Relaxed structures: amorphous Ga12Ge11.5Sb8Se68.5

A learned potential made each cell by melting and quenching, and set its density. DFT then relaxed only the atoms.

A cell of the glass (Ga10Ge9Sb6Se55), relaxed in r2SCAN-D3:
80
Lattice="13.3639 0 0 0 13.3639 0 0 0 13.3639" pbc="T T T"
Se 5.957 6.686 0.011
Se 6.707 10.469 0.02
Se 9.652 8.08 0.053
Se 9.805 2.3 0.451
Se 12.789 4.505 0.458
Sb 4.148 9.672 0.523
Se 13.258 0.356 0.898
Se 3.404 12.053 1.112
Ge 12.04 2.384 1.209
Se 1 7.276 1.43
Ge 11.351 12.294 1.411
Sb 7.46 5.136 1.472
Se 6.786 0.36 1.799
Sb 2.848 4.268 2.036
Se 11.622 10.077 2.177
Ge 8.85 1.299 2.38
Se 5.405 4.035 2.599
Sb 0.757 9.638 2.637
Se 2.678 1.848 2.97
Se 6.779 8.695 3.058
Se 4.635 11.765 3.18
Se 8.183 6.85 3.319
Se 10.322 13.153 3.373
Se 12.045 2.852 3.626
Ge 0.608 6.401 3.613
Se 4.671 7.715 3.614
Se 11.87 5.2 3.792
Sb 6.033 1.302 4.143
Se 8.312 2.764 4.137
Se 0.279 12.619 4.115
Ga 0.894 1.552 4.492
Se 2.399 5.234 4.501
Se 0.055 8.346 4.8
Se 3.087 10.9 4.763
Se 6.829 12.5 5.423
Se 4.147 8.902 5.521
Se 5.451 4.057 6.198
Se 0.116 11.442 6.171
Se 3.37 0.665 6.585
Se 11.176 2.063 6.626
Se 0.464 1.928 6.889
Se 7.076 7.512 6.898
Se 9.371 7.126 7.191
Ga 5.299 12.701 7.246
Se 10.33 4.159 7.345
Ga 4.633 2.37 7.636
Se 0.45 5.365 7.553
Ga 13.074 13.087 7.804
Ge 5.969 5.619 7.881
Se 10.743 0.471 8.224
Se 4.841 10.571 8.21
Se 4.005 6.878 8.529
Se 0.366 8.656 8.549
Se 6.434 0.995 8.724
Ge 2.302 5.311 8.946
Ga 12.021 4.625 9.031
Ga 9.595 7.956 9.432
Se 3.19 3.124 9.45
Se 7.034 4.514 9.661
Se 10.366 10.229 9.798
Ga 12.885 10.407 9.878
Se 0.316 12.583 10.011
Se 7.298 8.259 10.173
Se 12.681 2.734 10.362
Ge 4.404 11.22 10.392
Ga 13.112 7.552 10.537
Se 11.051 6.276 10.591
Ga 5.608 0.707 11.016
Se 3.39 13.234 11.054
Sb 4.957 4.349 11.236
Se 1.585 5.983 11.217
Se 6.705 11.666 11.279
Se 3.572 9.269 11.409
Ge 0.699 3.762 11.961
Se 13.079 9.398 12.173
Ga 10.682 9.917 12.228
Se 6.167 2.449 12.498
Ge 7.56 8.222 12.46
Se 2.54 2.646 12.752
Se 10.04 12.135 12.841

A cell of the glass (Ga9Ge9Sb7Se54), relaxed in r2SCAN-D3:
79
Lattice="13.3197 0 0 0 13.3197 0 0 0 13.3197" pbc="T T T"
Ge 4.173 6.066 0.199
Se 10.505 7.432 0.366
Se 6.183 11.005 0.588
Se 4.19 3.787 0.708
Ga 12.676 10.206 0.664
Se 0.274 12.436 0.765
Ga 10.322 4.903 0.993
Se 8.888 0.536 1.072
Ga 2.893 9.084 1.451
Se 6.39 3.943 1.647
Se 0.601 8.379 1.718
Se 12.508 4.353 1.787
Ge 7.088 12.595 2.04
Se 4.3 7.325 2.179
Se 10.806 10.657 2.153
Ge 10.088 8.458 2.513
Se 7.764 8.274 2.749
Se 5.363 0.694 2.777
Ge 1.229 12.322 2.845
Se 9.088 4.609 3.014
Se 3.334 10.99 2.973
Se 1.81 1.193 3.608
Ge 11.18 3.62 3.605
Se 11.195 1.242 3.87
Ga 13.253 8.711 3.992
Se 7.877 11.871 4.233
Se 11.31 7.452 4.269
Se 0.149 11.199 4.729
Ga 7.456 9.461 4.786
Ge 2.418 10.236 5.117
Sb 5.997 0.196 5.263
Se 1.769 8.009 5.353
Se 5.212 8.848 5.38
Se 7.685 2.086 5.59
Se 2.394 0.837 5.822
Se 11.759 4.274 5.82
Ga 11.818 1.911 6.06
Se 9.065 8.911 6.488
Se 4.246 10.629 6.594
Sb 10 11.68 6.852
Se 1.555 5.13 7.146
Se 6.234 3.1 7.197
Se 3.73 5.945 7.175
Se 0.518 1.303 7.35
Se 10.16 1.113 7.648
Se 12.064 10.837 8.124
Sb 0.018 7.087 8.233
Ga 8.034 9.372 8.635
Se 8.1 11.776 8.621
Se 5.385 0.241 8.855
Ga 12.958 12.86 8.947
Se 3.375 1.573 9.093
Se 5.834 8.552 9.102
Se 4.598 4.862 9.171
Se 8.367 5.452 9.249
Se 2.141 8.231 9.248
Sb 7.778 2.91 9.342
Se 11.518 1.35 9.59
Ge 6.299 6.398 9.825
Se 9.715 8.301 9.997
Se 12.486 5.534 10.141
Se 5.018 11.75 10.298
Sb 1.508 4.494 10.371
Se 1.155 12.134 10.6
Ge 2.282 0.796 11.091
Se 5.946 3.039 11.166
Ge 1.638 8.471 11.529
Se 0.646 2.437 11.694
Se 12.776 9.282 11.736
Se 10.467 11.292 11.88
Se 8.963 13.045 12.195
Se 6.3 6.602 12.305
Sb 8.912 9.151 12.252
Sb 5.798 13.142 12.34
Se 9.575 3.883 12.356
Se 3.327 9.757 12.524
Se 1.907 6.208 12.579
Ga 7.291 4.233 12.781
Se 3.407 0.476 13.149

A cell of the glass (Ga10Ge9Sb6Se54), relaxed in r2SCAN-D3:
79
Lattice="13.3049 0 0 0 13.3049 0 0 0 13.3049" pbc="T T T"
Sb 8.664 11.238 0.224
Se 6.569 2.307 0.276
Se 5.898 11.564 0.497
Se 10.004 4.705 0.602
Se 2.951 6.762 1.125
Se 9.014 8.767 1.101
Ga 8.003 3.796 1.641
Ga 6.598 0.294 1.785
Se 12.908 10.531 1.942
Se 6.318 5.383 2.095
Se 11.759 4.496 2.16
Se 1.871 3.058 2.35
Se 8.701 12.587 2.4
Se 12.388 0.793 3.208
Se 5.328 1.407 3.428
Se 8.692 2.422 3.52
Ga 11.05 2.782 3.716
Se 3.214 4.391 3.701
Se 2.363 12.384 3.749
Se 11.455 10.348 3.772
Ga 1.494 1.265 3.934
Ga 6.796 6.506 4.158
Se 0.969 7.603 4.2
Se 4.733 7.873 4.155
Se 8.691 7.955 4.277
Se 6.286 11.229 4.556
Ga 4.536 12.869 4.735
Se 13.057 5.773 4.948
Ge 11.849 12.422 4.864
Ge 1.73 4.481 5.527
Ga 8.307 3.415 5.74
Ga 2.835 7.598 5.749
Ge 5.287 9.555 5.806
Se 9.866 13.187 5.96
Se 1.268 2.282 6.143
Se 10.911 3.539 6.12
Se 6.841 5.181 6.124
Se 0.334 12.09 6.427
Ge 8.61 8.184 6.592
Se 3.137 9.738 6.782
Sb 5.02 2.413 6.87
Se 10.176 9.951 7.08
Se 4.258 13.286 7.098
Se 7.501 1.746 7.204
Se 2.878 5.696 7.17
Se 10.812 1.453 7.449
Se 6.52 8.633 7.595
Se 9.588 6.505 7.993
Ge 12.85 0.008 8.257
Ge 10.721 8.432 8.798
Se 13.038 8.063 9.148
Se 1.513 0.922 9.209
Se 4.683 2.951 9.487
Sb 0.77 4.048 9.751
Se 6.211 4.631 9.89
Se 11.321 12.517 9.87
Se 4.786 10.75 9.997
Se 11.626 3.065 10.074
Se 12.353 6.042 10.188
Se 8.388 3.782 10.4
Se 7.213 13.264 10.391
Se 3.283 6.967 10.626
Se 9.548 9.216 10.717
Se 1.221 10.84 10.953
Ge 1.693 13.11 11.342
Ge 11.681 1.079 11.406
Ga 4.151 9.086 11.575
Ge 5.396 12.365 11.553
Ga 7.993 1.786 11.702
Se 3.698 0.631 12.222
Se 1.563 4.093 12.187
Sb 1.345 6.722 12.423
Se 6.063 8.198 12.665
Sb 4.854 5.976 12.799
Sb 10.944 8.483 12.773
Se 0.201 0.806 12.877
Se 9.958 1.096 12.945
Se 2.221 9.893 12.859
Se 11.697 10.982 13.275

A cell of the glass (Ga9Ge9Sb7Se54), relaxed in r2SCAN-D3:
79
Lattice="13.3197 0 0 0 13.3197 0 0 0 13.3197" pbc="T T T"
Se 13.218 5.103 0.127
Sb 9.598 11.068 0.153
Se 1.685 11.277 0.267
Ge 12.927 12.43 0.386
Se 9.652 4.072 0.526
Se 9.578 8.501 0.541
Se 12.936 1.405 0.81
Se 9.043 1.826 0.767
Se 5.711 8.952 0.877
Se 2.358 7.766 1.052
Ge 5.751 11.278 1.155
Se 3.401 1.191 1.361
Ga 4.911 3.154 1.44
Se 11.415 11.465 1.941
Se 7.839 12.171 1.86
Se 6.961 2.46 2.646
Ge 2.216 10.92 2.566
Ga 8.609 4.33 2.724
Se 3.971 4.959 2.921
Se 7.581 6.497 2.935
Se 4.465 11.504 3.142
Se 11.517 5.625 3.244
Se 1.859 8.622 3.162
Ga 2.07 0.963 3.425
Se 0.826 2.949 3.867
Se 0.947 12.276 4.004
Se 10.309 3.927 4.33
Ga 5.831 5.707 4.417
Se 11.191 7.66 4.418
Se 7.544 9.663 4.55
Se 4.176 1.53 4.692
Ge 2.897 3.591 4.685
Sb 9.333 11.43 4.735
Ga 8.818 7.652 4.772
Se 6.605 3.81 5.639
Se 4.959 7.531 5.725
Se 7.561 0.122 5.938
Se 11.28 0.729 6.255
Se 0.307 8.211 6.57
Se 10.585 10.207 6.573
Se 2.781 4.712 6.713
Se 5.76 12.175 6.823
Ga 4.04 0.578 6.942
Se 8.612 6.494 6.864
Se 12.377 4.422 7.225
Ga 4.969 4.014 7.396
Se 1.778 0.17 7.509
Ge 9.342 0.841 7.52
Ge 6.511 7.294 7.456
Se 2.185 9.253 7.652
Ge 11.848 12.009 7.697
Ge 13.078 6.493 8.143
Se 8.813 2.959 8.387
Se 4.753 2.031 8.762
Se 7.012 9.171 8.765
Ge 10.972 3.778 9.027
Se 6.079 5.432 9.055
Sb 1.994 2.125 9.214
Se 11.186 7.468 9.202
Se 9.608 12.468 9.168
Sb 4.818 10.427 9.348
Se 1.473 6.174 9.718
Sb 1.397 8.757 10.096
Se 12.249 2.212 10.265
Se 10.602 5.617 10.512
Ga 10.806 0.432 10.906
Se 6.394 11.84 10.916
Se 2.166 0.488 11.148
Se 3.736 8.996 11.23
Sb 4.829 5.686 11.51
Se 12.118 11.849 11.556
Se 8.684 1.081 11.907
Se 5.128 3.214 12.342
Sb 7.481 8.546 12.339
Se 7.118 6.015 12.589
Se 4.978 12.605 12.61
Se 1.997 4.246 12.665
Ga 1.709 1.898 13.027
Se 0.336 7.387 13.235

A cell of the glass (Ga10Ge9Sb6Se55), relaxed in r2SCAN-D3:
80
Lattice="13.3639 0 0 0 13.3639 0 0 0 13.3639" pbc="T T T"
Se 2.025 3.26 0.304
Se 4.381 7.315 0.548
Ga 7.174 2.175 0.551
Ga 0.792 1.288 0.696
Se 1.619 12.491 1.227
Sb 10.853 0.262 1.284
Se 9.425 2.939 1.253
Se 12.828 11.656 1.568
Se 10.689 8.48 2.094
Se 1.137 8.665 2.201
Ga 6.777 9.652 2.161
Se 12.228 3.932 2.287
Ge 2.502 3.555 2.616
Se 7.072 7.298 2.59
Se 12.699 1.624 2.712
Se 6.469 1.646 2.945
Se 4.343 4.932 3.07
Se 4.538 10.533 3.165
Ge 8.655 2.426 3.455
Se 0.642 4.738 3.567
Ge 12.564 8.896 3.585
Se 8.052 10.967 3.675
Sb 3.19 8.301 3.773
Se 2.945 1.618 3.866
Se 9.804 0.616 4.42
Ga 4.863 3.005 4.375
Se 12.286 11.037 4.616
Se 9.104 4.281 4.805
Se 6.881 7.11 4.924
Ge 6.131 11.05 4.971
Se 12.288 7.168 5.23
Se 9.026 7.598 5.808
Sb 10.788 2.634 5.94
Se 2.133 9.339 5.921
Se 5.714 13.045 6.142
Se 2.309 5.405 6.256
Ge 0.891 7.45 6.54
Se 5.76 2.941 6.554
Se 5.836 9.569 6.831
Se 4.192 6.683 6.943
Ge 11.368 10.925 6.853
Se 9.112 11.58 6.948
Se 12.7 12.77 7.618
Se 9.051 1.839 7.706
Sb 8.663 9.209 7.897
Ga 5.135 4.698 7.975
Se 11.219 5.026 7.966
Ge 5.359 11.619 8.063
Se 11.309 9.099 8.329
Se 3.07 11.455 8.459
Ga 1.441 5.054 8.669
Se 12.932 3.549 8.846
Ge 9.328 3.812 8.925
Se 0.65 7.322 8.866
Se 7.378 5.343 9.131
Se 11.355 0.086 9.382
Se 5.686 1.59 9.585
Se 6.878 11.393 9.82
Se 3.522 4.666 9.867
Se 1.557 1.375 10.111
Se 5.635 7.828 10.239
Ga 2.424 12.543 10.482
Se 3.558 8.827 10.59
Ga 6.199 13.243 11.149
Sb 3.772 2.188 11.204
Se 9.692 3.374 11.177
Se 0.704 10.963 11.172
Ge 12.196 12.307 11.305
Ga 7.678 4.59 11.491
Se 9.967 7.614 11.6
Se 10.342 11.184 12.31
Se 4.043 12.831 12.253
Se 2.654 7.576 12.356
Se 12.24 1.119 12.527
Ga 6.316 8.066 12.541
Se 7.772 0.17 12.891
Se 5.921 3.939 12.936
Se 8.293 6.55 12.9
Sb 11.651 9.038 13.098
Se 7.009 10.178 13.259

A cell of the glass (Ga10Ge10Sb6Se56), relaxed in r2SCAN-D3:
82
Lattice="13.4695 0 0 0 13.4695 0 0 0 13.4695" pbc="T T T"
Se 0.427 6.842 0.022
Sb 1.283 9.948 0.192
Se 1.831 12.648 0.381
Se 2.871 3.755 0.644
Ga 4.146 12.645 1.024
Ge 2.191 5.934 1.285
Se 5.361 1.26 1.367
Se 8.022 7.13 1.399
Se 4.084 7.375 1.602
Se 13.227 2.125 1.755
Se 9.338 10.501 1.917
Sb 7.522 12.857 1.899
Se 9.42 1.109 2.025
Se 11.778 8.023 2.534
Se 7.568 9.064 2.545
Se 11.641 3.516 2.755
Sb 1.211 12.564 3.317
Se 7.219 4.173 3.498
Se 1.295 5.594 3.475
Se 1.333 1.773 3.551
Se 2.044 9.422 3.571
Se 3.806 12.256 3.554
Ga 4.936 0.992 3.738
Ge 0.281 7.732 3.79
Ga 8.224 2.023 3.856
Sb 11.107 10.105 3.998
Se 4.048 3.134 4.306
Se 6.94 0.223 4.776
Se 8.915 4.997 5.02
Sb 11.964 2.272 5.057
Se 5.481 7.369 5.278
Se 9.27 9.249 5.524
Se 9.484 2.847 5.873
Ge 1.496 9.828 5.887
Se 13.018 8.459 5.96
Se 10.917 13.004 6.119
Se 1.3 12.172 6.176
Se 12.995 4.236 6.385
Se 11.238 5.789 6.588
Ge 4.019 3.214 6.701
Se 5.946 11.036 6.698
Se 2.861 5.329 7
Ge 5.07 8.895 7.022
Ga 5.322 5.991 7.261
Sb 9.563 11.107 7.402
Se 2.83 1.44 7.529
Se 6.153 3.771 7.513
Se 2.757 8.957 7.652
Ga 12.692 12.299 7.658
Se 11.777 10.219 8.393
Se 6.547 0.61 8.703
Se 5.776 7.654 8.906
Ge 5.894 11.857 8.965
Ga 11.327 5.784 9.056
Ga 1.81 5.129 9.178
Se 0.097 6.844 9.236
Ga 4.24 0.904 9.413
Se 10.934 3.472 9.426
Se 0.088 0.017 9.496
Se 9.794 7.49 9.646
Se 9.573 0.223 9.687
Se 3.759 12.052 9.893
Se 7.508 10.367 10.074
Se 0.955 3.359 10.52
Se 7.47 4.582 10.732
Se 3.4 6.087 10.903
Ga 11.636 13.303 10.866
Se 1.27 9.783 11.109
Ge 8.818 12.023 11.17
Se 4.652 2.374 11.285
Ga 1.305 7.394 11.318
Ge 8.963 6.33 11.49
Ge 10.484 3.298 11.726
Ge 2.887 3.835 11.735
Se 10.835 11.361 12.145
Se 8.147 2.876 12.152
Se 11.864 1.632 12.599
Se 7.606 7.905 12.644
Se 7.094 13.053 12.589
Se 10.706 5.409 12.821
Se 5.561 11.193 13.175
Se 3.711 8.928 13.367
